Relaxed structures from a DFT study of HNMe2 adsorbed on α-cristobalite SiO2(101) with 4.9 F per nm²

They can include metastable forms and reference structures, such as a clean host or a free molecule. Learned potentials proposed many of the starting structures, and made any amorphous part.

A slab (C2F8H15NO56Si32), relaxed in r2SCAN+rVV10 with the first 40 atoms held:
114
Lattice="12.8567 0 0 -2.0524 12.6918 0 0 0 29" pbc="T T F"
H 7.08 2.814 5
H 3.353 5.987 5
H -0.375 9.16 5
H 8.755 12.333 5
H 1.73 0.184 5.474
H 10.859 3.357 5.474
H 7.132 6.53 5.474
H 3.405 9.703 5.474
O 5.86 1.102 6.332
O 2.133 4.275 6.332
O 11.262 7.448 6.332
O 7.535 10.621 6.332
Si 6.589 2.542 6.355
Si 2.862 5.715 6.355
Si -0.866 8.888 6.355
Si 8.264 12.061 6.355
Si 2.254 0.294 6.843
O 9.267 0.518 6.773
Si 11.383 3.467 6.843
O 5.539 3.691 6.773
Si 7.656 6.64 6.843
O 1.812 6.864 6.773
Si 3.929 9.813 6.843
O 10.941 10.037 6.773
O 0 2.816 6.898
O 9.129 5.989 6.898
O 5.402 9.162 6.898
O 1.675 12.335 6.898
Si 5.232 0.017 7.345
O 2.383 1.84 7.29
Si 1.505 3.19 7.345
O 11.512 5.013 7.29
Si 10.634 6.363 7.345
O 7.785 8.186 7.29
Si 6.907 9.536 7.345
O 4.058 11.358 7.29
O 7.806 2.577 7.414
O 4.078 5.75 7.414
O 0.351 8.923 7.414
O 9.48 12.096 7.414
Si 9.105 1.72 7.841
Si 5.377 4.892 7.843
Si 1.648 8.065 7.844
Si 10.777 11.236 7.844
O 10.409 2.672 7.867
O 6.679 5.846 7.866
O 2.951 9.021 7.865
O -0.775 12.193 7.865
O 5.264 0.655 8.831
O 1.532 3.819 8.835
O 10.657 6.991 8.828
O 6.955 10.158 8.838
O 8.911 1.124 9.329
O 5.176 4.296 9.33
O 1.45 7.47 9.331
O 10.566 10.639 9.322
Si 4.726 0.388 10.326
Si 0.983 3.564 10.329
Si 10.071 6.843 10.331
O 5.575 8.474 10.282
Si 6.399 9.868 10.324
O 1.948 11.639 10.342
O 0.259 2.118 10.351
O 9.308 5.405 10.395
O 3.681 1.542 10.746
O -0.066 4.718 10.734
O 9.117 8.075 10.671
O 5.385 11.073 10.722
Si 9.532 1.324 10.806
Si 5.795 4.464 10.814
Si 2.053 7.621 10.822
O -0.172 10.133 10.828
Si -1.662 10.761 10.802
O 10.993 0.641 10.908
O 7.263 3.805 10.893
O 3.515 6.941 10.906
O 9.678 2.888 11.175
O 5.935 6.023 11.217
O 2.221 9.176 11.235
O -1.52 12.326 11.216
Si 12.516 0.977 11.309
Si 8.765 4.213 11.317
Si 5.025 7.344 11.282
Si 1.318 10.505 11.293
O 5.955 0.438 11.373
O 2.207 3.607 11.382
O 11.324 6.811 11.364
O 7.541 9.837 11.448
O 8.56 0.549 11.84
Si 3.51 2.759 11.794
O 4.812 3.701 11.838
Si -0.255 5.939 11.777
O 1.063 6.864 11.839
Si 5.213 12.284 11.766
O 10.271 9.995 11.855
Si 8.904 9.1 12.008
F 12.558 1.49 12.8
F 8.793 4.66 12.825
F 5.081 7.916 12.753
F 1.309 11.048 12.772
F 8.878 7.882 13.059
F 3.298 2.177 13.236
F -0.475 5.349 13.216
F 5.015 11.703 13.216
H 8.378 11.163 13.343
H 6.498 9.728 13.749
N 8.552 10.227 13.704
H 10.549 10.754 14.142
C 7.335 9.802 14.435
C 9.695 10.304 14.64
H 7.525 8.825 14.874
H 9.951 9.293 14.952
H 7.094 10.517 15.223
H 9.429 10.894 15.518

A slab (C2F8H15NO56Si32), relaxed in r2SCAN+rVV10 with the first 40 atoms held:
114
Lattice="12.8567 0 0 -2.0524 12.6918 0 0 0 29" pbc="T T F"
H 7.08 2.814 5
H 3.353 5.987 5
H -0.375 9.16 5
H 8.755 12.333 5
H 1.73 0.184 5.474
H 10.859 3.357 5.474
H 7.132 6.53 5.474
H 3.405 9.703 5.474
O 5.86 1.102 6.332
O 2.133 4.275 6.332
O 11.262 7.448 6.332
O 7.535 10.621 6.332
Si 6.589 2.542 6.355
Si 2.862 5.715 6.355
Si -0.866 8.888 6.355
Si 8.264 12.061 6.355
Si 2.254 0.294 6.843
O 9.267 0.518 6.773
Si 11.383 3.467 6.843
O 5.539 3.691 6.773
Si 7.656 6.64 6.843
O 1.812 6.864 6.773
Si 3.929 9.813 6.843
O 10.941 10.037 6.773
O 0 2.816 6.898
O 9.129 5.989 6.898
O 5.402 9.162 6.898
O 1.675 12.335 6.898
Si 5.232 0.017 7.345
O 2.383 1.84 7.29
Si 1.505 3.19 7.345
O 11.512 5.013 7.29
Si 10.634 6.363 7.345
O 7.785 8.186 7.29
Si 6.907 9.536 7.345
O 4.058 11.358 7.29
O 7.806 2.577 7.414
O 4.078 5.75 7.414
O 0.351 8.923 7.414
O 9.48 12.096 7.414
Si 9.105 1.721 7.846
Si 5.377 4.892 7.847
Si 1.648 8.064 7.845
Si 10.778 11.237 7.844
O 10.411 2.67 7.865
O 6.679 5.848 7.865
O 2.953 9.019 7.866
O -0.774 12.192 7.866
O 5.262 0.642 8.835
O 1.538 3.811 8.837
O 10.668 6.996 8.831
O 6.933 10.162 8.836
O 8.898 1.141 9.335
O 5.181 4.303 9.335
O 1.442 7.468 9.329
O 10.572 10.641 9.328
O 9.407 5.205 10.247
Si 4.717 0.346 10.323
O 0.28 2.066 10.32
Si 0.996 3.515 10.327
Si 10.107 6.658 10.307
O 5.641 8.413 10.286
Si 6.382 9.849 10.319
O 1.932 11.598 10.312
O 9.043 7.793 10.743
Si 9.518 1.271 10.824
O 3.665 1.489 10.752
Si 5.8 4.443 10.825
O -0.063 4.653 10.752
Si 2.047 7.603 10.822
Si -1.677 10.764 10.82
O 5.323 10.984 10.758
O 10.992 0.614 10.866
O 7.277 3.814 10.883
O 3.518 6.944 10.886
O -0.198 10.12 10.876
Si 12.496 0.968 11.308
O 9.662 2.809 11.288
Si 8.784 4.157 11.324
O 5.914 5.99 11.274
Si 5.024 7.325 11.302
O 2.193 9.153 11.254
Si 1.307 10.492 11.303
O -1.543 12.309 11.271
O 5.94 0.385 11.377
O 2.213 3.562 11.386
O 11.317 6.71 11.376
O 7.597 9.87 11.38
O 8.559 0.435 11.809
Si 3.515 2.711 11.797
O 4.821 3.643 11.823
Si -0.234 5.872 11.798
O 1.065 6.82 11.827
Si 8.9 9.014 11.789
O 10.205 9.954 11.811
Si 5.186 12.217 11.788
F 8.92 4.912 12.698
F 12.515 1.548 12.771
F 5.055 7.932 12.752
F 1.335 11.073 12.765
F 3.319 2.142 13.246
F -0.436 5.299 13.243
F 8.697 8.451 13.237
F 4.974 11.683 13.249
H 7.143 1.807 13.787
N 7.69 2.656 13.876
H 9.462 1.541 14.039
H 5.942 3.786 14.148
C 8.934 2.333 14.569
H 9.573 3.218 14.587
C 6.901 3.621 14.639
H 7.437 4.571 14.676
H 8.777 2.008 15.608
H 6.712 3.3 15.673
